Relaxed surfaces of Sr24MnW6NbN32 (P1)

Miller indices refer to the conventional cell with roughly a = 13.5 Å, b = 9.7 Å, c = 9.7 Å, alpha = 108.8°, beta = 90.0°, gamma = 90.0°. A slab's termination, or an adsorbate's site, needn't be the most stable one. Unless it was free, the lattice is the bulk crystal's, which may come from another functional.

A (100) slab (1 Mn, 32 N, 1 Nb, 24 Sr and 6 W atoms), relaxed in r2SCAN with the first 28 atoms held:
64
Lattice="9.6753 0 0 -3.1803 9.1344 0 0 0 27.5224" pbc="T T F"
Sr 3.741 7.604 11.202
Sr 0.539 3.041 11.256
W 3.38 1.341 11.644
W 6.597 5.924 11.636
N 4.399 2.864 11.738
N -2.064 7.447 11.726
N 7.829 4.493 11.833
N 1.459 9.067 11.819
Sr 6.672 2.135 11.914
Sr 0.206 6.715 12.032
N 2.04 1.555 12.954
N 5.28 6.196 12.953
Sr 3.333 4.538 13.107
Sr -3.125 9.084 13.102
Sr -1.574 4.547 14.446
N 6.928 1.571 14.452
N 0.327 6.176 14.499
Sr 1.723 9.109 14.457
Sr 1.856 2.124 15.546
Sr 5.065 6.694 15.539
N 3.112 4.388 15.622
N -0.433 2.86 15.722
N 2.817 7.427 15.694
N 6.291 9.057 15.663
W 8.218 1.342 15.819
Nb 1.766 5.851 15.813
Sr 5.357 3.049 16.362
Sr -0.992 7.555 16.385
Sr 1.432 2.33 7.738
Sr 4.783 7.077 7.778
N 2.324 4.579 7.93
N 8.883 0.241 8.101
N 2.836 7.374 8.918
Sr 4.785 0.228 8.96
Sr 7.918 4.668 8.991
N -0.075 6.569 8.989
N 6.717 1.897 9.129
N -0.397 2.748 9.068
W 1.687 5.909 9.084
Mn 8.317 1.367 9.238
Sr 4.148 3.925 9.627
Sr -2.046 8.393 9.579
N 2.673 1.435 9.846
N 5.859 5.999 9.843
N 8.632 0.786 10.825
N 2.082 5.304 10.84
N 3.719 0.715 16.622
N 6.949 5.29 16.618
N 7.482 1.4 17.577
N 1.06 5.961 17.68
Sr 2.735 8.306 17.922
Sr -0.487 3.781 17.958
W 3.359 1.294 18.395
W 6.603 5.86 18.396
N 1.586 1.951 18.479
N 4.848 6.562 18.473
Sr 9.525 0.121 18.557
N 4.449 2.784 18.568
Sr 3.111 4.726 18.586
N -1.969 7.337 18.585
N 4.086 0.027 19.57
N 7.286 4.554 19.558
Sr 6.328 2.334 19.798
Sr -0.069 6.936 19.824

A (100) slab (1 Mn, 32 N, 1 Nb, 24 Sr and 6 W atoms), relaxed in r2SCAN with the first 28 atoms held:
64
Lattice="9.6753 0 0 -3.1803 9.1344 0 0 0 27.5325" pbc="T T F"
Sr 2.729 8.31 11.143
Sr -0.49 3.832 11.165
W 3.419 1.319 11.726
W 6.626 5.873 11.739
Sr 9.51 0.136 11.897
N 1.649 1.998 11.908
N 4.518 2.781 11.862
N 4.88 6.599 11.944
N -1.953 7.339 11.871
Sr 3.052 4.697 11.989
N 4.096 0.133 13.034
N 7.296 4.654 13.029
Sr 6.516 2.231 13.075
Sr 0.051 6.859 13.076
Sr 1.489 2.304 14.425
N 2.276 4.701 14.526
Sr 4.816 7.014 14.457
N 8.808 0.388 14.601
Sr 4.641 0.154 15.528
Sr 7.839 4.697 15.537
N 6.672 1.972 15.719
N -0.041 6.631 15.673
N 2.833 7.351 15.712
N -0.435 2.759 15.801
W 1.696 5.912 15.846
Mn 8.271 1.415 15.872
Sr 4.174 3.896 16.317
Sr -2.127 8.421 16.288
Sr -1.432 4.476 7.692
Sr 1.834 8.998 7.707
N 0.249 6.186 7.926
N 6.783 1.558 7.979
Sr 1.865 2.153 8.935
Sr 5.1 6.747 8.898
N -0.401 2.846 8.974
N 2.864 7.398 8.956
N 3.091 4.329 9.054
Nb 1.782 5.816 9.091
N 6.259 9.007 9.119
W 8.22 1.325 9.151
Sr 5.37 3.038 9.595
Sr -1.01 7.566 9.622
N 3.725 0.663 9.971
N 6.94 5.247 9.975
N 7.564 1.465 10.931
N 1.104 5.99 10.953
N 2.669 1.483 16.603
N 5.889 6.037 16.598
N 8.565 0.731 17.482
N 2.047 5.251 17.627
Sr 3.744 7.66 17.899
Sr 0.516 3.061 17.958
W 3.355 1.353 18.364
Sr 6.662 2.227 18.422
W 6.572 5.928 18.362
N 1.407 9.052 18.44
N 4.394 2.89 18.499
N 7.796 4.487 18.472
N -2.06 7.462 18.498
Sr 0.196 6.809 18.573
N 1.916 1.587 19.55
N 5.138 6.213 19.541
Sr 3.401 4.517 19.792
Sr -3.06 9.08 19.761

A (001) slab (2 Mn, 64 N, 2 Nb, 48 Sr and 12 W atoms), relaxed in r2SCAN with the first 64 atoms held:
128
Lattice="9.6722 0 0 0.0401 13.4711 0 0 0 32.9453" pbc="T T F"
Sr 9.132 0.812 12.224
Sr 4.299 5.972 12.265
N 7.849 8.298 12.954
Sr 8.262 10.811 13.037
Sr 3.186 9.429 13.066
N 2.89 12.073 13.134
Sr 3.004 1.522 13.196
N 7.296 2.56 13.219
Sr 7.837 5.147 13.186
N 2.387 4.059 13.258
N 2.057 7.168 13.721
N 6.956 12.965 13.674
W 6.607 1.24 14.37
W 1.746 5.423 14.405
W 6.589 8.09 14.363
N 1.049 0.307 14.507
N 5.869 6.343 14.452
Mn 1.838 12.223 14.462
N 5.217 9.379 14.599
N 0.692 10.951 14.628
N 4.85 1.436 15.063
N 9.666 5.266 15.121
Sr 5.08 11.886 15.132
Sr 0.223 8.245 15.201
Sr 4.812 4.048 15.345
Sr 9.607 2.704 15.368
N 7.712 1.327 15.829
N 2.789 12.148 15.819
N 2.844 5.323 15.871
N 7.613 8.218 15.881
Sr 3.82 7.511 16.108
Sr 8.692 12.635 16.084
Sr 2.695 0.854 16.837
Sr 7.461 5.983 16.888
N 1.385 8.25 17.527
Sr 1.726 10.768 17.483
N 6.316 12.016 17.464
Sr 6.501 9.419 17.619
Sr 6.274 1.628 17.732
N 5.725 4.095 17.676
N 0.798 2.55 17.771
Sr 1.396 5.141 17.79
N 5.307 7.238 18.278
N 0.524 12.96 18.282
Nb 4.945 5.405 18.931
W 5.066 12.185 18.868
N 4.26 0.448 18.981
W 0.155 1.236 18.962
W 0.162 8.065 18.974
N 3.731 10.865 19.015
N 9.101 6.323 19.057
N 8.491 9.372 19.227
N 8.084 1.41 19.689
N 3.12 5.212 19.721
Sr 3.473 8.326 19.74
Sr 8.331 11.865 19.755
Sr 3.19 2.698 19.973
Sr 8.036 4.047 19.959
N 1.258 1.327 20.425
N 6.087 5.283 20.442
N 6.05 12.047 20.415
N 1.181 8.197 20.494
Sr 2.347 12.652 20.547
Sr 6.991 7.477 20.62
Sr 5.749 0.767 7.83
Sr 0.919 6 7.91
Sr 4.728 10.617 8.274
N 4.639 8.12 8.441
Sr 9.431 9.557 8.354
N 9.519 12.121 8.398
Sr 9.638 1.598 8.515
Sr 4.787 5.233 8.587
N 9.218 4.107 8.671
N 4.258 2.565 8.754
N 8.756 7.214 9.138
N 3.956 13.021 9.163
N 1.973 9.356 9.542
N 6.873 10.893 9.53
W 8.189 12.276 9.644
N 7.492 0.609 9.658
N 2.682 6.182 9.717
W 3.307 7.995 9.7
W 3.457 1.264 9.849
Nb 8.254 5.408 9.804
Sr 1.732 11.926 10.229
N 1.633 1.408 10.406
Sr 6.574 8.266 10.394
N 6.35 5.273 10.453
Sr 6.374 2.719 10.822
Sr 1.562 4.04 10.815
N 9.14 12.069 11.216
N 4.237 8.229 11.28
N 4.478 1.321 11.365
N 9.308 5.342 11.357
Sr 5.458 12.603 11.448
Sr 0.463 7.551 11.499
Sr 5.98 0.8 21.329
Sr 1.13 5.951 21.385
N 4.776 8.163 22.136
Sr 9.573 9.478 22.122
Sr 5.012 10.742 22.102
N 9.601 12.117 22.238
Sr 9.506 1.457 22.394
Sr 4.632 5.185 22.363
N 4.345 2.529 22.464
N 9.141 4.111 22.454
N 3.902 12.901 22.942
N 8.678 7.216 23.015
N 7.252 10.791 23.27
N 7.408 0.199 23.359
W 3.37 8.142 23.445
N 2.071 9.52 23.389
Mn 8.315 12.138 23.409
N 2.536 6.412 23.514
W 3.576 1.206 23.606
W 8.372 5.427 23.611
N 1.776 1.447 23.983
N 6.561 5.239 23.989
Sr 1.681 12.017 24.133
Sr 6.481 8.035 24.225
Sr 6.388 2.76 24.387
Sr 1.564 3.942 24.391
N 8.993 12.025 24.863
Sr 5.786 12.611 24.905
Sr 0.786 7.479 24.987
N 4.231 8.441 25.009
N 4.636 1.252 25.115
N 9.391 5.338 25.143

A (010) slab (2 Mn, 64 N, 2 Nb, 48 Sr and 12 W atoms), relaxed in r2SCAN with the first 66 atoms held:
128
Lattice="9.6753 0 0 0.0457 13.4711 0 0 0 33.5675" pbc="T T F"
Sr 4.174 0.798 12.309
Sr 9.185 5.95 12.256
N 3.158 8.239 12.789
Sr 3.379 10.753 12.944
N 7.874 12.027 12.902
Sr 8.147 9.414 12.951
Sr 7.839 1.577 13.112
N 2.276 2.588 13.118
N 7.296 4.085 13.073
Sr 3.052 5.125 13.119
N 6.95 7.12 13.649
N 2.096 13.003 13.635
W 1.696 1.265 14.326
W 6.626 5.372 14.295
Nb 1.812 8.045 14.252
W 6.643 12.222 14.333
N 5.843 0.498 14.401
N 1.072 6.214 14.373
N 0.372 9.358 14.58
N 5.326 10.904 14.602
N 9.634 1.437 15.045
N 4.88 5.166 15.021
Sr 5.111 8.317 15.095
Sr 0.251 11.824 15.124
Sr 0.051 4.033 15.278
Sr 4.816 2.652 15.431
N 2.833 1.396 15.765
N 7.722 5.237 15.76
N 2.863 8.16 15.828
N 7.657 12.128 15.856
Sr 8.729 7.469 15.955
Sr 3.787 12.652 16.014
Sr 2.729 5.964 16.733
Sr 7.549 0.818 16.834
N 6.337 8.188 17.458
Sr 1.769 9.394 17.513
Sr 6.596 10.749 17.49
N 1.505 12.032 17.476
Sr 1.461 1.577 17.703
N 0.915 4.071 17.687
Sr 6.329 5.208 17.692
N 5.628 2.503 17.939
N 0.562 7.12 18.215
N 5.422 13.147 18.266
W 0.238 5.376 18.876
N 4.331 6.286 18.94
W 5.083 8.029 18.877
W 0.246 12.205 18.884
N 9.129 0.482 18.976
Mn 5.091 1.23 18.963
N 3.793 9.396 19.109
N 8.581 10.894 19.096
N 3.492 1.382 19.521
N 8.144 5.193 19.554
Sr 8.397 8.301 19.66
Sr 3.538 11.933 19.678
Sr 3.336 4.026 19.785
Sr 7.984 2.675 19.855
N 6.06 1.298 20.308
N 1.338 5.238 20.338
N 6.108 8.123 20.396
N 1.264 12.107 20.407
Sr 2.222 7.483 20.583
Sr 7.08 12.589 20.585
Sr 0.994 0.78 21.443
Sr 6.005 5.932 21.39
Sr 1.045 1.416 7.941
N 2.524 3.844 8.346
N 9.457 8.19 8.404
Sr 4.854 9.185 8.386
Sr 0.075 10.644 8.408
N 4.6 11.681 8.427
Sr 0.067 5.379 8.525
Sr 4.458 2.161 8.901
N 8.87 2.645 9.01
N 8.826 13.255 9.101
N 3.777 6.906 9.242
N 2.697 0.588 9.591
W 3.131 5.163 9.602
W 3.365 12.202 9.673
W 8.249 7.986 9.803
Mn 8.344 1.258 9.865
N 6.759 9.199 9.932
N 1.956 10.936 9.882
N 7.77 6.179 9.966
N 6.704 1.347 10.319
Sr 6.59 11.948 10.266
Sr 1.898 8.218 10.491
Sr 6.817 3.972 10.609
N 4.35 4.209 10.649
N 1.59 5.423 10.661
Sr 1.433 2.788 10.828
N 4.36 12.154 11.223
N 9.264 1.294 11.257
Sr 5.392 7.264 11.322
N 9.294 8.232 11.294
Sr 0.518 12.563 11.489
Sr 9.658 10.726 21.923
N 9.693 8.14 22
Sr 4.964 9.47 22.012
N 4.816 12.077 22.032
Sr 9.507 5.094 22.212
Sr 4.625 1.464 22.278
N 9.001 2.547 22.305
N 4.25 4.152 22.429
N 3.823 7.201 22.912
N 8.672 12.973 22.885
N 2.042 10.839 23.194
W 3.413 12.105 23.361
N 2.543 0.389 23.457
W 8.286 1.272 23.537
Nb 8.379 8.049 23.477
N 6.967 9.394 23.487
W 3.442 5.45 23.585
N 7.579 6.177 23.722
N 6.492 1.481 23.9
N 1.621 5.146 24.048
Sr 1.905 8.566 24.054
Sr 6.523 11.883 24.192
Sr 6.254 3.919 24.33
Sr 1.644 2.6 24.384
Sr 0.762 12.635 24.843
Sr 5.617 7.548 24.865
N 4.238 11.688 24.905
N 9.353 1.368 25.056
N 4.467 5.397 25.091
N 9.437 8.135 25.069
Sr 9.511 5.906 25.586

A (11-1) slab (2 Mn, 64 N, 2 Nb, 48 Sr and 12 W atoms), relaxed in r2SCAN with the first 50 atoms held:
128
Lattice="11.2081 0 0 5.6019 15.5826 0 0 0 29.525" pbc="T T F"
N 5.42 1.315 12.602
N 10.757 1.281 12.693
Sr 8.354 13.073 12.905
Sr 14.048 13.079 12.869
N 5.47 12.87 13.043
N 4.879 6.06 13.103
N 10.49 6.089 13.13
N 11.081 12.805 13.093
W 3.05 6.01 13.197
W 8.658 6.034 13.223
Sr 2.906 1.589 13.359
Sr 8.348 1.57 13.39
Sr 11.201 3.842 13.534
N 2.665 4.171 13.512
N 8.297 4.191 13.532
Sr 14.007 9.457 13.534
Sr 8.428 9.488 13.566
Sr 5.636 3.881 13.658
N 5.228 9.807 14.03
N 10.902 9.848 14.196
N 13.294 11.519 14.542
Nb 5.797 11.627 14.547
W 11.463 11.626 14.532
Sr 5.597 14.99 14.517
N 7.691 11.496 14.558
Sr 11.223 14.921 14.581
N 2.597 7.103 14.683
N 8.241 7.112 14.727
Sr 5.598 7.468 14.915
N 8.207 15.146 14.875
N 13.793 15.131 14.922
Sr 11.213 7.385 15.008
Sr 2.769 4.435 16.106
Sr 8.421 4.441 16.134
N 11.032 12.418 16.204
N 5.386 4.725 16.334
N 5.385 12.439 16.325
N 4.854 0.449 16.543
W 3.024 0.313 16.572
W 8.663 0.314 16.6
N 10.492 0.456 16.573
N 11.08 4.909 16.557
Sr 8.396 12.496 16.587
Sr 14.02 12.518 16.612
N 2.419 2.057 17.007
N 8.089 2.067 17.014
Sr 8.37 7.94 17.378
Sr 14.004 8.003 17.381
Sr 5.625 2.452 17.59
N 5.451 7.641 17.553
Sr 5.615 10.432 7.967
Sr 11.143 10.44 7.963
N 8.078 10.845 8.375
N 13.595 10.826 8.359
Sr 2.677 0.245 9.321
Sr 8.432 0.215 9.294
N 10.853 0.695 9.627
N 5.452 8.601 9.646
N 4.824 11.958 9.605
N 11.039 8.601 9.661
Sr 13.931 8.616 9.715
N 10.494 12.002 9.657
Sr 8.352 8.626 9.754
W 14.206 11.841 9.792
W 8.666 11.861 9.82
N 5.201 0.948 9.853
N 8.084 13.63 10.307
N 13.625 13.615 10.294
Sr 5.587 13.97 10.703
N 10.998 3.69 10.832
Sr 2.877 3.926 10.755
Sr 8.372 3.972 10.768
Sr 5.592 6.44 10.841
Sr 11.205 6.38 10.828
Sr 11.175 14.06 10.763
N 5.566 3.564 10.923
N 7.586 1.713 10.976
W 11.374 1.841 10.998
Mn 5.89 1.88 11.042
N 2.037 1.72 11.066
N 8.436 10.714 11.308
N 13.986 10.699 11.287
Sr 11.199 10.45 11.449
N 2.514 6.49 11.451
N 8.081 6.53 11.496
Sr 5.575 10.46 11.466
N 11.193 7.557 17.631
Sr 11.197 2.493 17.689
Sr 5.628 10.346 17.742
Sr 11.195 10.355 17.739
W 5.787 5.795 17.834
Mn 11.54 5.87 17.871
N 7.626 5.691 18.017
N 13.204 5.767 17.968
N 8.29 14.722 18.032
Sr 5.595 14.341 18.143
N 13.905 14.745 18.086
Sr 11.209 14.374 18.162
N 8.235 10.436 18.293
N 13.754 10.46 18.312
N 10.929 5.383 19.373
N 5.072 5.311 19.496
Sr 2.858 1.287 19.586
Sr 8.284 1.226 19.715
N 5.53 0.999 19.795
N 11.25 1.085 19.884
Sr 8.494 5.588 20.136
W 8.661 9.912 20.054
N 10.513 10.042 20.101
W 14.244 9.957 20.065
N 4.891 10.08 20.096
Sr 2.754 5.586 20.174
Sr 11.302 7.827 20.249
N 8.305 8.035 20.226
Sr 5.624 7.817 20.267
N 13.896 8.077 20.256
Sr 8.402 13.372 20.352
Sr 13.966 13.464 20.497
N 11.007 13.695 20.638
N 5.496 13.806 20.739
N 8.025 11.093 21.347
W 5.982 15.512 21.26
Nb 11.307 15.464 21.31
N 13.647 11.139 21.376
N 7.769 15.517 21.511
N 13.113 15.499 21.589
Sr 5.637 11.534 21.805
Sr 11.24 11.52 21.792
